Relaxed structures: P-3m1 SrMg2Bi2(0001) on Pnnm CaBr2(110)

4 cells of SrMg2Bi2(0001) on 2 of CaBr2(110), with [1-100] along [001]; the film is strained by +4.3% and −0.5% in the plane and −1.1% along its normal. The learned potential PET-MAD placed the film on the substrate, for up to three pairs of terminations. DFT then relaxed up to 6 Å on each side of the interface, with the rest of the substrate held and the rest of the film rigid, and the same atoms of each slab alone.

The interface (24 Bi, 32 Br, 16 Ca, 24 Mg and 12 Sr atoms), relaxed in r2SCAN+rVV10:
108
Lattice="8.6662 0 0 0 9.5426 0 0 0 56" pbc="T T F"
Br 4.332 9.337 7.198
Br 8.665 9.337 7.198
Br 2.167 5.943 8.43
Br 6.5 5.943 8.43
Ca 2.165 8.947 8.941
Ca 6.498 8.947 8.941
Ca 0.002 4.182 9.17
Ca 4.335 4.182 9.17
Br 2.17 2.339 9.494
Br 6.503 2.339 9.494
Br 4.332 8.627 10.931
Br 8.665 8.627 10.931
Br 0 4.705 11.928
Br 4.333 4.705 11.928
Br 2.167 1.468 13.545
Br 6.5 1.468 13.545
Ca 2.167 4.346 13.789
Ca 6.5 4.346 13.789
Ca 0 9.117 13.789
Ca 4.333 9.117 13.789
Br 2.167 7.224 14.033
Br 6.5 7.224 14.033
Br 0 4.186 15.691
Br 4.333 4.186 15.691
Br 0 9.49 16.653
Br 4.333 9.49 16.653
Br 2.167 6.452 18.311
Br 6.5 6.452 18.311
Ca 0 4.559 18.556
Ca 4.333 4.559 18.556
Ca 2.167 9.33 18.556
Ca 6.5 9.33 18.556
Br 2.167 2.665 18.8
Br 6.5 2.665 18.8
Br 0.003 9.086 20.481
Br 4.329 9.187 20.5
Br 4.352 5.048 21.367
Br 0.04 5.094 21.366
Br 2.042 1.884 22.988
Br 6.631 1.86 23.091
Ca 2.204 4.813 23.278
Ca 6.539 4.797 23.25
Ca 0.01 9.404 23.347
Ca 4.316 0.175 23.357
Br 6.38 7.7 23.623
Br 2.286 7.72 23.822
Br 4.384 4.264 25.003
Br 0.035 4.772 25.071
Mg 4.175 3.538 27.596
Mg 8.502 5.772 27.587
Mg 8.426 1.132 27.727
Mg 4.107 8.173 27.7
Bi 2.662 1.084 27.977
Bi 7.005 8.22 28.061
Bi 6.981 3.46 28.441
Bi 2.653 5.85 28.406
Sr 1.218 8.239 30.343
Sr 5.548 1.063 30.35
Sr 1.24 3.46 30.368
Sr 5.565 5.855 30.372
Bi 8.431 1.075 32.343
Bi 4.098 3.461 32.343
Bi 8.431 5.846 32.343
Bi 4.098 8.232 32.343
Mg 2.631 1.075 33.282
Mg 6.964 3.461 33.282
Mg 2.631 5.846 33.282
Mg 6.964 8.232 33.282
Mg 8.447 1.073 35.281
Mg 4.114 3.458 35.281
Mg 8.447 5.844 35.281
Mg 4.114 8.229 35.281
Bi 2.646 1.074 36.222
Bi 6.979 3.459 36.222
Bi 2.646 5.845 36.222
Bi 6.979 8.231 36.222
Sr 5.539 1.074 38.21
Sr 1.206 3.46 38.21
Sr 5.539 5.846 38.21
Sr 1.206 8.231 38.21
Bi 8.431 1.075 40.195
Bi 4.098 3.461 40.195
Bi 8.431 5.846 40.195
Bi 4.098 8.232 40.195
Mg 2.631 1.075 41.134
Mg 6.964 3.461 41.134
Mg 2.631 5.846 41.134
Mg 6.964 8.232 41.134
Mg 8.447 1.073 43.133
Mg 4.114 3.458 43.133
Mg 8.447 5.844 43.133
Mg 4.114 8.229 43.133
Bi 2.646 1.074 44.075
Bi 6.979 3.459 44.075
Bi 2.646 5.845 44.075
Bi 6.979 8.231 44.075
Sr 5.531 1.075 46.083
Sr 1.198 3.461 46.083
Sr 5.531 5.847 46.083
Sr 1.198 8.232 46.083
Bi 8.429 1.075 48.181
Bi 4.096 3.46 48.181
Bi 8.429 5.846 48.181
Bi 4.096 8.231 48.181
Mg 2.618 1.075 48.7
Mg 6.951 3.461 48.7
Mg 2.618 5.846 48.7
Mg 6.951 8.232 48.7

The strained slab of P-3m1 SrMg2Bi2(0001) alone (24 Bi, 24 Mg and 12 Sr atoms), relaxed in r2SCAN+rVV10:
60
Lattice="8.6662 0 0 0 9.5426 0 0 0 34.56" pbc="T T F"
Mg 8.479 1.095 6.759
Mg 4.145 3.481 6.758
Mg 8.478 5.866 6.757
Mg 4.145 8.252 6.758
Bi 2.672 1.095 7.298
Bi 7.004 3.481 7.297
Bi 2.671 5.866 7.298
Bi 7.005 8.252 7.297
Sr 5.582 1.095 9.435
Sr 1.25 3.481 9.435
Sr 5.583 5.866 9.435
Sr 1.25 8.252 9.435
Bi 8.454 1.096 11.413
Bi 4.12 3.482 11.413
Bi 8.454 5.868 11.413
Bi 4.12 8.253 11.413
Mg 2.653 1.096 12.352
Mg 6.986 3.482 12.352
Mg 2.653 5.867 12.352
Mg 6.986 8.253 12.352
Mg 8.47 1.094 14.351
Mg 4.137 3.479 14.351
Mg 8.47 5.865 14.351
Mg 4.137 8.251 14.351
Bi 2.668 1.095 15.293
Bi 7.002 3.48 15.293
Bi 2.668 5.866 15.293
Bi 7.002 8.252 15.293
Sr 5.561 1.095 17.281
Sr 1.228 3.481 17.281
Sr 5.561 5.867 17.281
Sr 1.228 8.252 17.281
Bi 8.454 1.096 19.266
Bi 4.12 3.482 19.266
Bi 8.454 5.868 19.266
Bi 4.12 8.253 19.266
Mg 2.653 1.096 20.205
Mg 6.986 3.482 20.205
Mg 2.653 5.867 20.205
Mg 6.986 8.253 20.205
Mg 8.47 1.094 22.204
Mg 4.137 3.479 22.204
Mg 8.47 5.865 22.204
Mg 4.137 8.251 22.204
Bi 2.668 1.095 23.145
Bi 7.002 3.48 23.145
Bi 2.668 5.866 23.145
Bi 7.002 8.252 23.145
Sr 5.553 1.096 25.153
Sr 1.22 3.482 25.153
Sr 5.553 5.868 25.153
Sr 1.22 8.253 25.153
Bi 8.451 1.096 27.252
Bi 4.118 3.481 27.252
Bi 8.451 5.867 27.252
Bi 4.118 8.252 27.252
Mg 2.64 1.096 27.77
Mg 6.973 3.482 27.77
Mg 2.64 5.868 27.77
Mg 6.973 8.253 27.77
